Relaxed crystal structures

MgSe (Pm-3n), relaxed in r2SCAN+rVV10:
{"group": "Pm-3n", "cell": {"a": 7.28}, "sites": [["Mg", "6c", 0.25, 0, 0.5], ["Se", "6d", 0.25, 0.5, 0]]}

MgSe (I-43m), relaxed in r2SCAN+rVV10:
{"group": "I-43m", "cell": {"a": 8.059}, "sites": [["Mg", "8c", 0.152, 0.152, 0.152], ["Se", "8c", 0.831, 0.831, 0.831]]}

MgSe (I41md), relaxed in r2SCAN+rVV10:
{"group": "I4_1md", "cell": {"a": 4.277, "c": 14.837}, "sites": [["Mg", "4a", 0, 0, 0], ["Se", "4a", 0, 0, 0.1666]]}

MgSe (P63/mmc), relaxed in r2SCAN+rVV10:
{"group": "P6_3/mmc", "cell": {"a": 3.772, "c": 6.892}, "sites": [["Mg", "2c", "1/3", "2/3", 0.25], ["Se", "2a", 0, 0, 0]]}

MgSe (P-43m), relaxed in r2SCAN+rVV10:
{"group": "P-43m", "cell": {"a": 6.103}, "sites": [["Mg", "1a", 0, 0, 0], ["Mg", "3d", 0.5, 0, 0], ["Se", "4e", 0.2407, 0.2407, 0.2407]]}

MgSe (F-43m), relaxed in r2SCAN+rVV10:
{"group": "F-43m", "cell": {"a": 11.092}, "sites": [["Mg", "16e", 0.8874, 0.8874, 0.8874], ["Mg", "4c", 0.25, 0.25, 0.25], ["Se", "16e", 0.1203, 0.1203, 0.1203], ["Se", "4d", 0.75, 0.75, 0.75]]}
